Relaxed structures from a DFT study of vanadium on W's site beside C on S's site in free-standing monolayer 2H-WS2

They can include metastable forms and reference structures, such as a clean host or a free molecule. Learned potentials proposed many of the starting structures, and made any amorphous part.

A slab (CS71VW35, charge +2, net moment 1 μB), relaxed in rev-vdW-DF2:
108
Lattice="19.0394 0 0 -9.5197 16.4886 0 0 0 19" pbc="T T F"
S 0 1.789 7.94
S 3.207 1.831 7.901
S 15.832 1.831 7.9
S -1.618 4.632 7.871
S 1.618 4.632 7.871
S -3.188 7.345 7.947
S 0 7.346 7.932
S 3.188 7.345 7.947
S 9.52 12.801 7.944
S -7.923 15.55 7.921
S 7.923 15.549 7.92
S -4.736 15.558 7.941
S 4.736 15.558 7.94
S 6.364 1.838 7.957
S 9.52 1.831 7.963
S 12.675 1.838 7.957
S 4.783 4.588 7.951
S 7.94 4.581 7.968
S 11.1 4.581 7.968
S 14.257 4.588 7.951
S 6.356 7.333 7.963
S 9.52 7.323 7.966
S 12.684 7.333 7.963
S -4.76 10.074 7.956
S -1.59 10.085 7.951
S 1.59 10.085 7.951
S 4.76 10.074 7.956
S 7.929 10.067 7.964
S 11.11 10.067 7.964
S -6.34 12.808 7.953
S -3.166 12.822 7.957
S 0 12.824 7.956
S 3.165 12.821 7.957
S 6.34 12.808 7.953
S -1.583 15.574 7.962
S 1.583 15.574 7.962
W 1.641 2.819 9.429
W 17.398 2.818 9.429
V 9.519 16.365 9.431
W 6.344 0.007 9.532
W 9.52 0.001 9.542
W 12.695 0.007 9.532
W 4.755 2.74 9.519
W 7.942 2.746 9.545
W 11.097 2.746 9.545
W 14.284 2.74 9.519
W 0 5.478 9.474
W 3.18 5.501 9.508
W 6.351 5.503 9.538
W 9.52 5.497 9.549
W 12.689 5.503 9.538
W 15.86 5.501 9.509
W -4.763 8.248 9.537
W -1.589 8.248 9.519
W 1.589 8.248 9.519
W 4.763 8.248 9.537
W 7.94 8.241 9.545
W 11.1 8.241 9.545
W -6.339 10.986 9.537
W -3.177 10.991 9.535
W 0 10.992 9.531
W 3.177 10.991 9.534
W 6.339 10.986 9.537
W 9.52 10.986 9.535
W -4.759 13.735 9.527
W -1.581 13.739 9.537
W 1.581 13.739 9.537
W 4.759 13.735 9.527
W 7.937 13.741 9.512
W 11.102 13.741 9.512
W -6.334 16.478 9.495
W 6.334 16.478 9.494
C 0.001 1.732 10.027
S -7.974 15.617 11.031
S 7.974 15.617 11.031
S 3.118 1.83 11.061
S 6.338 1.836 11.111
S 9.52 1.827 11.127
S 12.702 1.835 11.11
S 15.922 1.83 11.061
S -1.566 4.559 11.065
S 1.566 4.559 11.065
S 4.754 4.579 11.097
S 7.93 4.58 11.122
S 11.11 4.579 11.122
S 14.286 4.579 11.097
S -3.167 7.325 11.098
S 0 7.3 11.076
S 3.167 7.325 11.098
S 6.346 7.331 11.12
S 9.52 7.326 11.129
S 12.694 7.331 11.12
S -4.756 10.075 11.119
S -1.585 10.071 11.106
S 1.585 10.07 11.106
S 4.756 10.075 11.119
S 7.93 10.078 11.116
S 11.11 10.078 11.116
S -6.354 12.831 11.1
S -3.173 12.825 11.11
S 0 12.819 11.116
S 3.173 12.825 11.11
S 6.353 12.831 11.1
S 9.52 12.827 11.097
S -4.771 15.574 11.097
S -1.592 15.573 11.113
S 1.592 15.572 11.113
S 4.771 15.574 11.096

A slab (CS71VW35, charge +1, net moment 2 μB), relaxed in rev-vdW-DF2:
108
Lattice="19.0394 0 0 -9.5197 16.4886 0 0 0 19" pbc="T T F"
S 0 1.788 7.915
S 3.221 1.823 7.888
S 6.369 1.833 7.945
S 12.671 1.834 7.945
S 15.819 1.822 7.889
S -1.61 4.62 7.883
S 1.61 4.621 7.881
S 4.779 4.587 7.944
S 14.261 4.587 7.944
S -3.185 7.342 7.945
S 0 7.344 7.932
S 3.185 7.342 7.944
S 6.34 12.812 7.949
S 9.52 12.814 7.944
S -7.929 15.556 7.927
S -4.735 15.556 7.933
S 4.734 15.556 7.933
S 7.928 15.555 7.926
S 9.52 1.831 7.956
S 7.939 4.584 7.96
S 11.1 4.584 7.96
S 6.354 7.335 7.958
S 9.52 7.329 7.963
S 12.686 7.334 7.959
S -4.76 10.075 7.956
S -1.589 10.08 7.951
S 1.588 10.08 7.951
S 4.76 10.075 7.955
S 7.932 10.074 7.961
S 11.108 10.074 7.961
S -6.34 12.812 7.95
S -3.166 12.818 7.952
S 0 12.821 7.953
S 3.166 12.818 7.952
S -1.581 15.569 7.953
S 1.58 15.569 7.953
W 1.649 2.783 9.426
W 17.391 2.782 9.427
V 9.52 16.405 9.437
W 6.35 0.003 9.522
W 9.52 0 9.533
W 12.689 0.003 9.522
W 4.767 2.741 9.507
W 7.939 2.748 9.534
W 11.101 2.748 9.534
W 14.272 2.741 9.507
W -3.174 5.499 9.505
W 0.001 5.489 9.481
W 3.174 5.5 9.504
W 6.35 5.501 9.531
W 9.52 5.499 9.54
W 12.689 5.501 9.531
W -4.762 8.246 9.533
W -1.589 8.243 9.519
W 1.589 8.243 9.519
W 4.762 8.246 9.533
W 7.936 8.246 9.54
W 11.103 8.246 9.54
W -6.342 10.99 9.535
W -3.174 10.99 9.532
W 0 10.99 9.529
W 3.174 10.99 9.531
W 6.342 10.99 9.534
W 9.52 10.995 9.533
W -7.932 13.745 9.511
W -4.756 13.736 9.523
W -1.583 13.737 9.531
W 1.583 13.737 9.53
W 4.755 13.735 9.522
W 7.932 13.745 9.511
W -6.329 16.485 9.486
W 6.328 16.484 9.487
C 0.002 1.796 10.082
S -7.971 15.627 11.022
S 7.969 15.624 11.022
S 3.136 1.829 11.06
S 6.342 1.832 11.101
S 9.52 1.829 11.113
S 12.698 1.832 11.1
S 15.903 1.828 11.06
S -1.567 4.547 11.057
S 1.569 4.548 11.057
S 4.753 4.574 11.088
S 7.93 4.58 11.112
S 11.109 4.58 11.112
S 14.286 4.574 11.089
S -3.168 7.319 11.097
S 0 7.305 11.08
S 3.168 7.319 11.097
S 6.345 7.329 11.112
S 9.52 7.329 11.119
S 12.694 7.329 11.113
S -4.757 10.075 11.113
S -1.585 10.068 11.104
S 1.585 10.068 11.103
S 4.757 10.075 11.112
S 7.932 10.082 11.112
S 11.108 10.082 11.112
S -6.35 12.834 11.098
S -3.172 12.824 11.106
S 0 12.82 11.109
S 3.172 12.824 11.105
S 6.349 12.834 11.098
S 9.519 12.839 11.095
S -4.767 15.576 11.088
S -1.59 15.572 11.105
S 1.59 15.572 11.105
S 4.766 15.576 11.088

A slab (CS71VW35, net moment 1 μB), relaxed in rev-vdW-DF2:
108
Lattice="19.0394 0 0 -9.5197 16.4886 0 0 0 19" pbc="T T F"
S 0.001 1.79 7.885
S 3.224 1.818 7.887
S 6.367 1.831 7.943
S 12.672 1.831 7.942
S 15.816 1.817 7.886
S -1.601 4.606 7.901
S 1.602 4.606 7.902
S 4.773 4.586 7.944
S 14.266 4.586 7.943
S -3.182 7.338 7.948
S 0 7.344 7.936
S 3.182 7.338 7.948
S -6.339 12.816 7.949
S 6.339 12.816 7.949
S 9.52 12.827 7.95
S -7.938 15.563 7.935
S -4.738 15.556 7.933
S 4.738 15.556 7.933
S 7.938 15.563 7.935
S 9.52 1.832 7.955
S 7.938 4.585 7.958
S 11.101 4.585 7.958
S 6.351 7.335 7.96
S 9.52 7.334 7.964
S 12.689 7.335 7.96
S -4.76 10.076 7.959
S -1.587 10.078 7.954
S 1.587 10.077 7.954
S 4.76 10.076 7.959
S 7.934 10.079 7.963
S 11.106 10.08 7.963
S -3.167 12.817 7.953
S 0 12.82 7.955
S 3.167 12.816 7.953
S -1.579 15.567 7.951
S 1.579 15.567 7.95
W 1.636 2.745 9.436
W 17.404 2.745 9.436
V 9.52 16.446 9.442
W 3.19 0.006 9.485
W 9.52 -0.001 9.53
W 15.85 0.006 9.484
W 4.77 2.743 9.505
W 7.936 2.749 9.53
W 11.104 2.749 9.53
W 14.27 2.742 9.504
W -3.17 5.496 9.507
W 0 5.499 9.492
W 3.17 5.497 9.508
W 6.348 5.499 9.53
W 9.52 5.5 9.537
W 12.691 5.499 9.529
W -4.76 8.245 9.534
W -1.588 8.241 9.523
W 1.588 8.241 9.523
W 4.76 8.246 9.534
W 7.933 8.249 9.539
W 11.106 8.249 9.539
W -6.344 10.995 9.535
W -3.172 10.989 9.533
W 0 10.989 9.531
W 3.172 10.99 9.533
W 6.344 10.995 9.535
W 9.52 11.002 9.534
W -4.756 13.736 9.522
W -1.585 13.737 9.53
W 1.585 13.737 9.53
W 4.756 13.736 9.522
W -7.924 13.751 9.512
W 7.924 13.751 9.512
W -3.168 16.486 9.519
W 3.168 16.486 9.519
C 0 1.835 10.166
S -7.973 15.633 11.017
S 7.973 15.633 11.017
S 3.149 1.825 11.066
S 6.342 1.829 11.097
S 9.52 1.831 11.107
S 12.698 1.829 11.096
S 15.891 1.825 11.065
S -1.567 4.539 11.057
S 1.567 4.54 11.057
S 4.752 4.571 11.089
S 7.931 4.58 11.109
S 11.109 4.58 11.108
S 14.287 4.571 11.088
S -3.168 7.316 11.099
S 0 7.313 11.089
S 3.168 7.316 11.1
S 6.344 7.328 11.111
S 9.52 7.332 11.115
S 12.695 7.328 11.11
S -4.758 10.077 11.111
S -1.585 10.068 11.105
S 1.585 10.068 11.105
S 4.758 10.077 11.111
S 7.933 10.086 11.111
S 11.106 10.086 11.111
S -6.347 12.837 11.1
S -3.173 12.824 11.105
S 0 12.822 11.107
S 3.173 12.825 11.105
S 6.347 12.837 11.1
S 9.52 12.851 11.093
S -4.767 15.578 11.084
S -1.589 15.571 11.103
S 1.589 15.572 11.103
S 4.767 15.578 11.084

A slab (CS71VW35, charge -1), relaxed in rev-vdW-DF2:
108
Lattice="19.0394 0 0 -9.5197 16.4886 0 0 0 19" pbc="T T F"
S 0.001 1.795 7.854
S 3.201 1.818 7.936
S 15.838 1.818 7.936
S -1.595 4.605 7.931
S 1.595 4.605 7.932
S 6.357 1.829 7.982
S 9.52 1.831 7.994
S 12.683 1.829 7.982
S 4.764 4.581 7.978
S 7.935 4.58 7.995
S 11.104 4.58 7.995
S 14.275 4.581 7.978
S -3.178 7.339 7.977
S 0 7.349 7.963
S 3.178 7.339 7.977
S 6.349 7.33 7.994
S 9.52 7.33 8
S 12.69 7.33 7.994
S -4.761 10.078 7.992
S -1.587 10.082 7.984
S 1.587 10.082 7.984
S 4.761 10.078 7.992
S 7.934 10.079 7.995
S 11.106 10.079 7.995
S -6.341 12.821 7.981
S -3.168 12.82 7.986
S 0 12.824 7.988
S 3.168 12.82 7.986
S 6.341 12.821 7.981
S 9.52 12.83 7.981
S -7.943 15.572 7.969
S -4.743 15.559 7.965
S -1.581 15.569 7.987
S 1.581 15.569 7.987
S 4.743 15.558 7.965
S 7.944 15.573 7.968
V 0.001 0.001 9.476
W -1.577 2.734 9.465
W 1.578 2.735 9.466
W 4.753 2.737 9.54
W 14.287 2.737 9.539
W -3.164 5.498 9.536
W 0 5.499 9.514
W 3.164 5.498 9.536
W -7.926 13.756 9.542
W 7.927 13.756 9.542
W -6.34 16.483 9.522
W 6.341 16.483 9.522
W 7.931 2.745 9.567
W 11.109 2.745 9.567
W 6.343 5.494 9.564
W 9.52 5.496 9.572
W 12.697 5.494 9.563
W -4.757 8.244 9.564
W -1.586 8.246 9.551
W 1.586 8.246 9.552
W 4.757 8.245 9.565
W 7.932 8.248 9.572
W 11.108 8.248 9.571
W -6.345 10.998 9.566
W -3.172 10.992 9.564
W 0 10.992 9.562
W 3.171 10.992 9.564
W 6.345 10.998 9.566
W 9.52 11.002 9.565
W -4.756 13.739 9.555
W -1.586 13.738 9.563
W 1.586 13.738 9.563
W 4.756 13.739 9.555
W -3.173 16.484 9.555
W 0 16.485 9.566
W 3.173 16.483 9.555
C 0.001 1.763 10.302
S 3.121 1.82 11.088
S 6.331 1.827 11.13
S 9.52 1.829 11.142
S 12.709 1.827 11.13
S 15.918 1.82 11.087
S -1.559 4.537 11.08
S 1.559 4.538 11.081
S 4.739 4.57 11.12
S 7.927 4.577 11.143
S 11.113 4.577 11.142
S 14.301 4.57 11.119
S -3.163 7.317 11.128
S 0 7.312 11.114
S 3.163 7.317 11.129
S 6.341 7.326 11.141
S 9.52 7.33 11.146
S 12.699 7.326 11.141
S -4.758 10.078 11.14
S -1.585 10.071 11.135
S 1.585 10.071 11.136
S 4.758 10.078 11.14
S 7.934 10.087 11.142
S 11.106 10.087 11.142
S -6.351 12.841 11.132
S -3.175 12.825 11.137
S 0 12.822 11.139
S 3.175 12.825 11.137
S 6.351 12.842 11.132
S 9.52 12.854 11.123
S -7.98 15.634 11.058
S -4.772 15.575 11.122
S -1.591 15.571 11.138
S 1.591 15.571 11.138
S 4.772 15.575 11.121
S 7.981 15.634 11.057

A slab (CS71VW35, charge -2, net moment 1 μB), relaxed in rev-vdW-DF2:
108
Lattice="19.0394 0 0 -9.5197 16.4886 0 0 0 19" pbc="T T F"
S 0.001 1.8 7.833
S 3.184 1.824 7.969
S 6.35 1.828 8.007
S 9.519 1.83 8.017
S 12.689 1.827 8.004
S 15.857 1.824 7.966
S -1.588 4.589 7.965
S 1.589 4.589 7.967
S 4.761 4.58 8.003
S 7.933 4.579 8.019
S 11.105 4.579 8.018
S 14.278 4.581 8.001
S -3.173 7.334 8.003
S 0 7.339 7.991
S 3.173 7.333 8.004
S 6.346 7.33 8.019
S 9.52 7.33 8.023
S 12.693 7.33 8.018
S -4.76 10.079 8.016
S -1.587 10.08 8.011
S 1.586 10.08 8.011
S 4.76 10.078 8.016
S 7.932 10.079 8.018
S 11.107 10.079 8.018
S -6.345 12.827 8.004
S -3.17 12.822 8.012
S 0 12.823 8.014
S 3.17 12.821 8.011
S 6.345 12.827 8.003
S 9.52 12.828 8.002
S -7.957 15.585 7.994
S -4.753 15.564 7.991
S -1.585 15.569 8.012
S 1.584 15.569 8.011
S 4.753 15.563 7.988
S 7.959 15.584 7.993
V 0.001 0.067 9.496
W -1.526 2.707 9.503
W 1.527 2.707 9.505
W 0 5.493 9.545
W -6.35 16.485 9.548
W 6.351 16.485 9.546
W 4.75 2.741 9.566
W 7.929 2.742 9.59
W 11.111 2.742 9.589
W 14.289 2.741 9.563
W -3.164 5.492 9.563
W 3.164 5.492 9.565
W 6.341 5.493 9.588
W 9.52 5.494 9.595
W 12.699 5.493 9.586
W -4.754 8.244 9.588
W -1.584 8.243 9.578
W 1.583 8.243 9.579
W 4.754 8.244 9.589
W 7.931 8.248 9.595
W 11.109 8.248 9.594
W -6.345 11.002 9.589
W -3.171 10.993 9.589
W 0 10.992 9.588
W 3.171 10.993 9.588
W 6.345 11.002 9.589
W 9.52 11.002 9.587
W -4.76 13.743 9.58
W -1.586 13.738 9.588
W 1.586 13.738 9.587
W 4.76 13.743 9.578
W -7.935 13.756 9.566
W 7.936 13.756 9.565
W -3.178 16.483 9.58
W 0 16.484 9.589
W 3.178 16.483 9.578
C 0 1.789 10.488
S 3.113 1.827 11.114
S 15.927 1.827 11.112
S -1.559 4.527 11.112
S 1.558 4.527 11.114
S 4.739 4.568 11.146
S 14.3 4.568 11.144
S 0 7.307 11.144
S 9.519 12.852 11.146
S -7.999 15.644 11.082
S -4.781 15.579 11.147
S 4.782 15.58 11.145
S 7.999 15.644 11.08
S 6.327 1.827 11.155
S 9.521 1.828 11.163
S 12.714 1.827 11.152
S 7.927 4.576 11.165
S 11.114 4.576 11.163
S -3.161 7.313 11.154
S 3.161 7.313 11.155
S 6.34 7.326 11.164
S 9.52 7.33 11.167
S 12.7 7.325 11.163
S -4.759 10.078 11.163
S -1.585 10.07 11.16
S 1.585 10.07 11.16
S 4.759 10.079 11.163
S 7.933 10.087 11.164
S 11.106 10.087 11.164
S -6.356 12.847 11.155
S -3.177 12.827 11.161
S 0 12.823 11.163
S 3.178 12.828 11.16
S 6.356 12.848 11.154
S -1.593 15.572 11.161
S 1.594 15.572 11.16
